Relaxed structures: I-42d AgGaS2(101) on Pm-3m SrZrO3(100)

2 cells of AgGaS2(101) on 4 of SrZrO3(100), with [010] along [011]; the film is strained by +2.1% and −0.8% in the plane and −0.9% along its normal. The learned potential PET-MAD placed the film on the substrate, for up to three pairs of terminations. DFT then relaxed up to 6 Å on each side of the interface, with the rest of the substrate held and the rest of the film rigid, and the same atoms of each slab alone.

The interface (20 Ag, 20 Ga, 60 O, 40 S, 20 Sr and 20 Zr atoms), relaxed in r2SCAN+rVV10:
180
Lattice="4.1398 4.1398 0 -8.2797 8.2797 0 0 0 57.6" pbc="T T F"
O 2.052 2.053 6.719
O -2.088 6.193 6.719
O 2.052 6.193 6.719
O -2.088 10.333 6.719
Sr 0.012 0.011 7.03
Sr -4.128 4.151 7.03
Sr 0.012 4.151 7.03
Sr -4.128 8.29 7.03
Zr 2.069 2.069 8.744
Zr -2.071 6.209 8.744
Zr 2.069 6.209 8.744
Zr -2.071 10.349 8.744
O -0.002 2.063 8.801
O -2.073 4.137 8.8
O 2.067 4.137 8.8
O -4.142 6.203 8.801
O -0.002 6.203 8.801
O -6.213 8.277 8.8
O -2.073 8.277 8.8
O -4.142 10.342 8.801
O 2.069 2.069 10.876
Sr 0 4.137 10.937
O -2.07 6.209 10.876
O 2.069 6.209 10.876
Sr -4.14 8.277 10.937
Sr 0 8.277 10.937
O -2.07 10.348 10.876
Sr -4.14 12.417 10.937
Zr -2.07 2.07 12.932
O 0 2.07 12.932
Zr 2.07 2.07 12.932
O -2.07 4.14 12.932
O 2.07 4.14 12.932
Zr -6.21 6.21 12.932
O -4.14 6.21 12.932
Zr -2.07 6.21 12.932
O 0 6.21 12.932
O -6.21 8.28 12.932
O -2.07 8.28 12.932
O -4.14 10.35 12.932
Sr 0 0 15.002
O -2.07 2.07 15.002
O 2.07 2.07 15.002
Sr -4.14 4.14 15.002
Sr 0 4.14 15.002
O -6.21 6.21 15.002
O -2.07 6.21 15.002
Sr -4.14 8.28 15.002
Zr -2.07 2.07 17.071
O 0 2.07 17.071
Zr 2.07 2.07 17.071
O -2.07 4.14 17.071
O 2.07 4.14 17.071
Zr -6.21 6.21 17.071
O -4.14 6.21 17.071
Zr -2.07 6.21 17.071
O 0 6.21 17.071
O -6.21 8.28 17.071
O -2.07 8.28 17.071
O -4.14 10.35 17.071
Sr 0 0 19.141
O -2.07 2.07 19.141
O 2.07 2.07 19.141
Sr -4.14 4.14 19.141
Sr 0 4.14 19.141
O -6.21 6.21 19.141
O -2.07 6.21 19.141
Sr -4.14 8.28 19.141
O 0.006 2.507 20.996
O -1.624 8.284 20.997
O -4.148 6.619 21.146
Zr -2.033 2.066 21.203
Zr 2.043 2.069 21.191
O 2.491 4.128 21.189
Zr -2.081 6.243 21.195
O -4.166 9.937 21.246
Zr -2.079 10.307 21.19
O -2.436 4.163 21.314
O 0.026 5.841 21.318
O -6.601 8.251 21.267
O -1.604 2.01 23.249
Sr -0.006 4.075 23.229
O -2.164 6.7 23.23
Sr -0.08 8.262 23.224
Sr 0.002 0.039 23.281
O 1.628 2.095 23.266
Sr -4.196 8.214 23.25
O -1.967 9.976 23.265
O -4.173 10.268 24.66
O -2.06 4.133 24.795
O -0.004 6.251 24.833
O -6.232 8.245 24.946
O 1.996 4.142 24.995
O -4.179 6.151 25.083
Zr -2.137 6.097 25.168
Zr 1.95 6.193 25.186
Zr -6.248 6.253 25.229
Zr -6.116 10.385 25.198
O 0.048 1.949 25.892
O -2.147 8.299 25.972
S -4.229 11.444 27.328
Ga -0.217 1.3 27.619
S -1.794 5.599 27.695
Ga -2.44 7.811 27.758
S 1.701 6.06 27.987
S -4.666 8.044 28.135
Ga -2.894 4.017 28.885
Ga -4.981 10.116 28.986
S 1.052 2.132 29.312
S -0.96 8.517 29.353
Ag 0.782 4.634 29.942
Ag -5.442 6.791 30.183
S -1.682 4.437 30.78
S -3.771 10.695 30.805
Ag -1.638 6.94 31.266
Ag 0.31 0.779 31.358
S 2.016 5.184 32.145
S -4.066 7.263 32.218
Ga -2.246 3.278 32.634
Ga -4.316 9.488 32.634
S -0.261 7.831 33.253
S -6.471 9.901 33.253
Ga 1.392 3.778 33.864
Ga -4.818 5.848 33.864
S -0.842 3.946 34.307
S -2.912 10.156 34.307
Ag -1.169 6.339 35.107
Ag -7.379 8.409 35.107
S 2.57 4.341 35.732
S -3.64 6.411 35.732
Ag -1.636 2.67 36.362
Ag -3.706 8.879 36.362
S 0.108 7.137 37.16
S -6.102 9.207 37.16
Ga 2.008 3.163 37.599
Ga -4.202 5.233 37.599
S -0.147 3.577 38.219
S -2.217 9.787 38.219
Ga -0.563 5.733 38.83
Ga -6.773 7.803 38.83
S 3.412 3.831 39.272
S -2.797 5.901 39.272
Ag -1.055 2.084 40.072
Ag -3.125 8.294 40.072
S 0.615 6.297 40.697
S -5.595 8.367 40.697
Ag -3.591 4.625 41.328
Ag -5.661 10.835 41.328
S 0.222 2.882 42.125
S -1.848 9.092 42.125
Ga 0.053 5.119 42.565
Ga -6.157 7.189 42.565
S -2.102 5.532 43.184
S -4.172 11.742 43.184
Ga -0.449 1.479 43.795
Ga -2.519 7.688 43.795
S 1.457 5.787 44.238
S -4.753 7.857 44.238
Ag -3.01 4.04 45.038
Ag -5.08 10.25 45.038
S 0.729 2.042 45.663
S -1.341 8.252 45.663
Ag 0.706 4.511 46.321
Ag -5.504 6.581 46.321
S -1.712 4.809 47.087
S -3.782 11.019 47.087
Ga 0.197 0.832 47.513
Ga -1.873 7.042 47.513
S 2.193 5.426 48.175
S -4.017 7.496 48.175
Ga -2.296 3.454 48.872
Ga -4.366 9.664 48.872
S 1.617 1.648 49.139
S -0.453 7.857 49.139
Ag 0.773 3.99 49.62
Ag -5.437 6.06 49.62
Ag -1.057 5.989 50.442
Ag -7.266 8.058 50.442
S -1.378 3.71 50.892
S -3.448 9.92 50.892

The strained slab of I-42d AgGaS2(101) alone (20 Ag, 20 Ga and 40 S atoms), relaxed in r2SCAN+rVV10:
80
Lattice="4.1398 4.1398 0 -8.2797 8.2797 0 0 0 38.4" pbc="T T F"
S -2.096 5.333 7.399
S -4.166 11.542 7.398
S 1.605 5.891 8.204
S -4.605 7.962 8.204
Ga -0.452 1.012 8.4
Ga -2.523 7.222 8.402
Ga -2.828 3.875 8.941
Ga -4.898 10.084 8.941
S 1.129 2.157 9.473
S -0.94 8.366 9.474
Ag 0.732 4.608 10.219
Ag -5.479 6.677 10.218
S -1.712 4.447 10.876
S -3.782 10.656 10.877
Ag 0.344 0.721 11.442
Ag -1.727 6.931 11.443
S 2.077 5.186 12.301
S -4.133 7.255 12.301
Ga -2.248 3.277 12.744
Ga -4.318 9.487 12.744
S -0.263 7.831 13.364
S -6.473 9.901 13.364
Ga 1.39 3.777 13.975
Ga -4.819 5.847 13.975
S -0.844 3.945 14.417
S -2.913 10.155 14.417
Ag -1.171 6.338 15.217
Ag -7.381 8.408 15.217
S 2.568 4.341 15.842
S -3.641 6.411 15.842
Ag -1.637 2.669 16.472
Ag -3.707 8.879 16.472
S 0.106 7.136 17.27
S -6.104 9.206 17.27
Ga 2.007 3.163 17.709
Ga -4.203 5.233 17.709
S -0.148 3.576 18.329
S -2.218 9.786 18.329
Ga -0.565 5.732 18.94
Ga -6.775 7.802 18.94
S 3.411 3.831 19.382
S -2.799 5.901 19.382
Ag -1.056 2.084 20.183
Ag -3.126 8.294 20.183
S 0.613 6.296 20.808
S -5.597 8.366 20.808
Ag -3.593 4.624 21.438
Ag -5.663 10.834 21.438
S 0.22 2.882 22.235
S -1.85 9.091 22.235
Ga 0.051 5.118 22.675
Ga -6.159 7.188 22.675
S -2.104 5.532 23.294
S -4.174 11.742 23.294
Ga -0.451 1.478 23.905
Ga -2.521 7.688 23.905
S 1.455 5.786 24.348
S -4.754 7.856 24.348
Ag -3.012 4.039 25.148
Ag -5.082 10.249 25.148
S 0.727 2.042 25.773
S -1.342 8.252 25.773
Ag 0.705 4.51 26.431
Ag -5.505 6.58 26.431
S -1.713 4.809 27.198
S -3.783 11.018 27.198
Ga 0.195 0.832 27.623
Ga -1.874 7.042 27.623
S 2.191 5.425 28.285
S -4.018 7.495 28.285
Ga -2.297 3.454 28.982
Ga -4.367 9.664 28.982
S 1.616 1.647 29.249
S -0.454 7.857 29.249
Ag 0.771 3.989 29.731
Ag -5.439 6.059 29.731
Ag -1.058 5.988 30.552
Ag -7.268 8.058 30.552
S -1.379 3.71 31.002
S -3.449 9.919 31.002

The interface (20 Ag, 20 Ga, 60 O, 40 S, 20 Sr and 20 Zr atoms), relaxed in r2SCAN+rVV10:
180
Lattice="4.1398 4.1398 0 -8.2797 8.2797 0 0 0 57.6" pbc="T T F"
O 0.002 2.064 6.789
O -2.065 4.136 6.788
O 2.075 4.136 6.788
O -4.138 6.204 6.789
Zr -2.072 6.205 6.776
O 0.002 6.204 6.789
Zr 2.068 6.205 6.776
O -6.204 8.276 6.788
O -2.064 8.276 6.788
Zr -6.212 10.345 6.776
O -4.138 10.344 6.789
Zr -2.072 10.345 6.776
Sr -0.008 4.134 8.609
Sr 4.132 4.134 8.609
Sr -4.148 8.274 8.609
Sr -0.008 8.274 8.609
O -2.065 2.068 8.729
O -6.205 6.208 8.729
O -2.065 6.208 8.729
O -6.205 10.348 8.729
Zr -2.069 2.069 10.821
O 0.004 2.07 10.816
Zr 2.07 2.069 10.821
O -2.056 4.139 10.818
O 2.084 4.139 10.818
Zr -6.209 6.209 10.821
O -4.136 6.21 10.816
Zr -2.069 6.209 10.821
O 0.004 6.21 10.816
O -6.196 8.279 10.818
O -2.056 8.279 10.818
O -4.136 10.35 10.816
Sr 0 0 12.867
O -2.07 2.07 12.867
O 2.07 2.07 12.867
Sr -4.14 4.14 12.867
Sr 0 4.14 12.867
O -6.21 6.21 12.867
O -2.07 6.21 12.867
Sr -4.14 8.28 12.867
Zr -2.07 2.07 14.937
O 0 2.07 14.937
Zr 2.07 2.07 14.937
O -2.07 4.14 14.937
O 2.07 4.14 14.937
Zr -6.21 6.21 14.937
O -4.14 6.21 14.937
Zr -2.07 6.21 14.937
O 0 6.21 14.937
O -6.21 8.28 14.937
O -2.07 8.28 14.937
O -4.14 10.35 14.937
Sr 0 0 17.006
O -2.07 2.07 17.006
O 2.07 2.07 17.006
Sr -4.14 4.14 17.006
Sr 0 4.14 17.006
O -6.21 6.21 17.006
O -2.07 6.21 17.006
Sr -4.14 8.28 17.006
Zr -2.07 2.07 19.076
O 0 2.07 19.076
Zr 2.07 2.07 19.076
O -2.07 4.14 19.076
O 2.07 4.14 19.076
Zr -6.21 6.21 19.076
O -4.14 6.21 19.076
Zr -2.07 6.21 19.076
O 0 6.21 19.076
O -6.21 8.28 19.076
O -2.07 8.28 19.076
O -4.14 10.35 19.076
Sr -0.044 0.115 21.098
O -1.905 1.959 21.103
O 1.992 2.113 21.125
Sr 0.028 4.076 21.071
Sr -4.122 8.212 21.116
Sr -0.095 8.241 21.091
O -6.05 6.051 21.219
O -2.183 6.461 21.163
O -2.555 4.144 22.95
O -0.012 5.793 22.919
O -6.614 8.254 23.047
Zr -2.095 2.146 23.158
O -0.004 2.479 23.246
O 2.49 4.151 23.219
Zr -6.191 6.224 23.232
O -4.097 9.911 23.159
Zr -6.163 10.394 23.204
Zr -2.043 6.23 23.294
O -4.154 6.643 23.43
O -1.665 8.315 23.584
Sr 0.178 4.276 25.007
Sr 0.049 0.326 25.066
Sr -4.376 8.435 25.141
Sr -3.789 4.082 25.24
O -1.824 5.638 25.176
O 1.781 6.194 25.158
O -6.209 10.105 25.169
O -6.346 6.836 25.566
S -2.122 8.325 27.212
Ga -2.408 10.578 27.338
S 0.152 2.383 27.561
S -4.586 11.183 27.95
S -2.603 4.843 28.308
Ga -0.509 4.191 28.603
Ga -2.952 7.041 28.843
Ga -0.742 0.779 28.898
S -5.214 7.313 29.043
S 1.155 5.428 29.4
Ag -5.368 9.748 29.919
Ag -3.66 3.689 30.286
S 0.411 1.34 30.791
S -1.915 7.654 30.78
Ag 0.35 3.861 31.249
Ag -5.875 6.098 31.179
S -4.198 10.354 32.135
S -2.058 4.145 32.187
Ga 3.906 4.303 32.608
Ga -2.304 6.372 32.608
S 1.751 4.716 33.227
S -4.459 6.786 33.227
Ga 1.334 6.872 33.838
Ga -4.876 8.942 33.838
S -0.9 7.041 34.281
S -7.109 9.111 34.281
Ag 0.843 3.224 35.081
Ag -1.227 9.434 35.081
S -1.628 3.296 35.706
S -3.697 9.506 35.706
Ag -1.693 5.764 36.336
Ag -3.763 11.974 36.336
S 2.12 4.021 37.133
S -4.09 6.091 37.133
Ga 1.95 6.258 37.573
Ga -4.259 8.328 37.573
S -0.205 6.672 38.193
S -6.414 8.742 38.193
Ga 1.449 2.618 38.803
Ga -0.621 8.828 38.803
S -0.785 2.786 39.246
S -2.855 8.996 39.246
Ag -1.113 5.179 40.046
Ag -3.182 11.389 40.046
S 2.627 3.182 40.671
S -3.583 5.252 40.671
Ag 2.561 5.65 41.301
Ag -3.649 7.72 41.301
S 0.164 5.977 42.099
S -6.045 8.047 42.099
Ga -0.005 8.213 42.538
Ga -6.215 10.283 42.538
S -0.09 2.417 43.158
S -2.16 8.627 43.158
Ga -0.507 4.573 43.769
Ga -2.577 10.783 43.769
S -2.741 4.742 44.211
S -4.811 10.951 44.211
Ag 3.142 5.065 45.012
Ag -3.068 7.134 45.012
S 0.671 5.137 45.637
S -5.538 7.207 45.637
Ag 0.648 7.606 46.294
Ag -5.561 9.675 46.294
S 0.3 1.694 47.061
S -1.769 7.904 47.061
Ga 0.139 3.927 47.487
Ga -1.931 10.137 47.487
S -2.005 4.381 48.149
S -4.074 10.59 48.149
Ga -0.284 0.339 48.846
Ga -2.354 6.549 48.846
S 1.56 4.742 49.113
S -4.65 6.812 49.113
Ag 0.715 7.085 49.594
Ag -5.495 9.155 49.594
Ag 0.956 2.873 50.416
Ag -1.114 9.083 50.416
S -1.435 6.805 50.866
S -7.645 8.875 50.866

The interface (20 Ag, 20 Ga, 60 O, 40 S, 20 Sr and 20 Zr atoms), relaxed in r2SCAN+rVV10:
180
Lattice="4.1398 4.1398 0 -8.2797 8.2797 0 0 0 57.6" pbc="T T F"
O -2.065 4.136 6.85
O 2.075 4.136 6.85
Zr -2.072 6.205 6.837
Zr 2.068 6.205 6.837
O -6.204 8.276 6.85
O -2.064 8.276 6.85
Zr -6.212 10.345 6.837
Zr -2.072 10.345 6.837
O 0.002 2.064 6.85
O -4.138 6.204 6.85
O 0.002 6.204 6.85
O -4.138 10.344 6.85
Sr -0.008 4.134 8.671
Sr 4.132 4.134 8.671
Sr -4.148 8.274 8.671
Sr -0.008 8.274 8.671
O -2.065 2.068 8.79
O -6.205 6.208 8.79
O -2.065 6.208 8.79
O -6.205 10.348 8.79
Zr -2.069 2.069 10.882
O 0.004 2.07 10.877
Zr 2.07 2.069 10.882
O -2.056 4.139 10.879
O 2.084 4.139 10.879
Zr -6.209 6.209 10.882
O -4.136 6.21 10.877
Zr -2.069 6.209 10.882
O 0.004 6.21 10.877
O -6.196 8.279 10.879
O -2.056 8.279 10.879
O -4.136 10.35 10.877
Sr 0 0 12.928
O -2.07 2.07 12.928
O 2.07 2.07 12.928
Sr -4.14 4.14 12.928
Sr 0 4.14 12.928
O -6.21 6.21 12.928
O -2.07 6.21 12.928
Sr -4.14 8.28 12.928
Zr -2.07 2.07 14.998
O 0 2.07 14.998
Zr 2.07 2.07 14.998
O -2.07 4.14 14.998
O 2.07 4.14 14.998
Zr -6.21 6.21 14.998
O -4.14 6.21 14.998
Zr -2.07 6.21 14.998
O 0 6.21 14.998
O -6.21 8.28 14.998
O -2.07 8.28 14.998
O -4.14 10.35 14.998
Sr 0 0 17.068
O -2.07 2.07 17.068
O 2.07 2.07 17.068
Sr -4.14 4.14 17.068
Sr 0 4.14 17.068
O -6.21 6.21 17.068
O -2.07 6.21 17.068
Sr -4.14 8.28 17.068
Zr -2.07 2.07 19.138
O 0 2.07 19.138
Zr 2.07 2.07 19.138
O -2.07 4.14 19.138
O 2.07 4.14 19.138
Zr -6.21 6.21 19.138
O -4.14 6.21 19.138
Zr -2.07 6.21 19.138
O 0 6.21 19.138
O -6.21 8.28 19.138
O -2.07 8.28 19.138
O -4.14 10.35 19.138
Sr -4.236 8.28 21.133
Sr -4.169 12.334 21.126
O -2.123 2.279 21.184
Sr -0.125 4.17 21.158
O -1.947 6.061 21.21
O -6.291 6.449 21.222
Sr 0.054 8.202 21.157
O -5.998 10.195 21.228
O -0.013 1.571 23.012
O 1.632 4.092 22.986
O -2.511 8.302 22.979
O -4.116 5.795 23.127
Zr -2.046 2.055 23.273
Zr 2.018 2.085 23.274
Zr -6.17 6.225 23.273
Zr -2.063 6.258 23.281
O 0.01 6.596 23.258
O -1.712 4.149 23.511
O -5.839 8.27 23.516
O -4.162 10.672 23.551
Sr -0.062 0.175 25.144
Sr -4.079 4.131 25.128
Sr -3.885 8.416 25.13
O 2.112 5.726 25.205
O 1.508 2.221 25.319
Sr 0.116 4.293 25.254
O -2.049 6.696 25.306
O -1.821 9.909 25.271
Ag -5.583 6.41 27.225
Ag 1.534 2.002 27.416
S -2.039 4.164 27.362
Ag -1.881 6.664 27.623
S -4.043 10.429 27.552
Ag 3.886 4.347 28.735
S 1.493 4.983 28.784
S -4.268 7.095 29.041
Ga -2.595 3.134 29.19
Ga -4.521 9.325 29.433
S -0.712 7.631 29.703
S 1.505 1.532 29.875
Ga 0.908 3.704 30.55
Ga -5.163 5.583 30.534
S -1.304 3.708 31.027
S -3.211 10.009 31.134
Ag -1.494 6.219 31.659
Ag -7.759 8.333 31.714
S 2.218 4.039 32.404
S -3.992 6.109 32.404
Ag -1.988 2.368 33.034
Ag -4.058 8.578 33.034
S -0.245 6.835 33.831
S -6.455 8.905 33.831
Ga 1.656 2.861 34.271
Ga -4.554 4.931 34.271
S -0.499 3.275 34.891
S -2.569 9.485 34.891
Ga -0.916 5.431 35.502
Ga -7.126 7.501 35.502
S 3.06 3.53 35.944
S -3.15 5.599 35.944
Ag -1.407 1.783 36.744
Ag -3.477 7.992 36.744
S 0.262 5.995 37.369
S -5.948 8.065 37.369
Ag -3.944 4.323 37.999
Ag -6.013 10.533 37.999
S -0.13 2.58 38.797
S -2.2 8.79 38.797
Ga -0.3 4.817 39.236
Ga -6.509 6.887 39.236
S -2.455 5.231 39.856
S -4.524 11.44 39.856
Ga -0.801 1.177 40.467
Ga -2.871 7.386 40.467
S 1.105 5.485 40.909
S -5.105 7.555 40.909
Ag -3.363 3.738 41.71
Ag -5.432 9.948 41.71
S 0.377 1.741 42.335
S -1.693 7.95 42.335
Ag 0.311 4.209 42.965
Ag -5.899 6.278 42.965
S -2.086 4.536 43.762
S -4.156 10.745 43.762
Ga -0.185 0.562 44.202
Ga -2.255 6.772 44.202
S 1.8 5.116 44.821
S -4.41 7.186 44.821
Ga -2.757 3.132 45.432
Ga -4.827 9.342 45.432
S 1.219 1.231 45.875
S -0.851 7.44 45.875
Ag 0.891 3.632 46.725
Ag -5.319 5.702 46.725
S -1.593 3.679 47.299
S -3.663 9.889 47.299
Ag -1.463 6.128 47.974
Ag -7.672 8.198 47.974
S 2.307 4.449 48.698
S -3.903 6.519 48.698
Ga -2.171 2.565 49.231
Ga -4.241 8.774 49.231
Ga 1.171 2.863 49.777
Ga -0.899 9.073 49.777
S -0.154 6.992 49.973
S -6.364 9.062 49.973
S -0.719 3.286 50.784
S -2.789 9.496 50.784

The strained slab of I-42d AgGaS2(101) alone (20 Ag, 20 Ga and 40 S atoms), relaxed in r2SCAN+rVV10:
80
Lattice="4.1398 4.1398 0 -8.2797 8.2797 0 0 0 38.4" pbc="T T F"
S -2.321 4.05 7.403
S -4.39 10.26 7.403
Ag -0.036 4.407 7.809
Ag -6.245 6.476 7.809
Ag -2.04 6.219 8.645
Ag -8.249 8.289 8.645
S 1.823 4.963 9.15
S -4.387 7.033 9.15
Ga -2.567 3.122 9.415
Ga -4.636 9.332 9.415
S -0.6 7.608 10.11
S -6.809 9.679 10.109
Ga 1.014 3.54 10.771
Ga -5.196 5.61 10.771
S -1.215 3.699 11.199
S -3.285 9.909 11.199
Ag -1.514 6.125 11.963
Ag -7.724 8.195 11.963
S 2.222 4.074 12.623
S -3.988 6.144 12.623
Ag -1.984 2.402 13.254
Ag -4.053 8.612 13.254
S -0.24 6.87 14.051
S -6.45 8.94 14.051
Ga 1.66 2.896 14.491
Ga -4.549 4.966 14.491
S -0.495 3.31 15.11
S -2.564 9.52 15.11
Ga -0.911 5.466 15.721
Ga -7.121 7.536 15.721
S 3.065 3.564 16.164
S -3.145 5.634 16.164
Ag -1.403 1.817 16.964
Ag -3.472 8.027 16.964
S 0.267 6.03 17.589
S -5.943 8.1 17.589
Ag 2.271 2.288 18.219
Ag -3.939 4.358 18.219
S -0.126 2.615 19.016
S -2.196 8.825 19.016
Ga -0.295 4.852 19.456
Ga -6.505 6.921 19.456
S -2.45 5.265 20.076
S -4.52 11.475 20.076
Ga -0.797 1.212 20.687
Ga -2.867 7.421 20.687
S 1.109 5.52 21.129
S -5.101 7.59 21.129
Ag -3.358 3.773 21.929
Ag -5.428 9.983 21.929
S 0.381 1.775 22.554
S -1.689 7.985 22.554
Ag 0.315 4.243 23.184
Ag -5.894 6.313 23.184
S -2.081 4.571 23.982
S -4.151 10.78 23.982
Ga -0.181 0.597 24.422
Ga -2.25 6.807 24.422
S 1.804 5.151 25.041
S -4.405 7.221 25.041
Ga -2.752 3.167 25.652
Ga -4.822 9.377 25.652
S 1.224 1.265 26.094
S -0.846 7.475 26.094
Ag 0.896 3.667 26.944
Ag -5.314 5.737 26.944
S -1.588 3.714 27.519
S -3.658 9.923 27.519
Ag -1.458 6.163 28.194
Ag -7.668 8.233 28.194
S 2.312 4.484 28.917
S -3.898 6.554 28.917
Ga -2.167 2.599 29.45
Ga -4.237 8.809 29.45
Ga 1.176 2.898 29.997
Ga -0.894 9.107 29.997
S -0.149 7.027 30.193
S -6.359 9.097 30.193
S -0.714 3.321 31.003
S -2.784 9.53 31.003
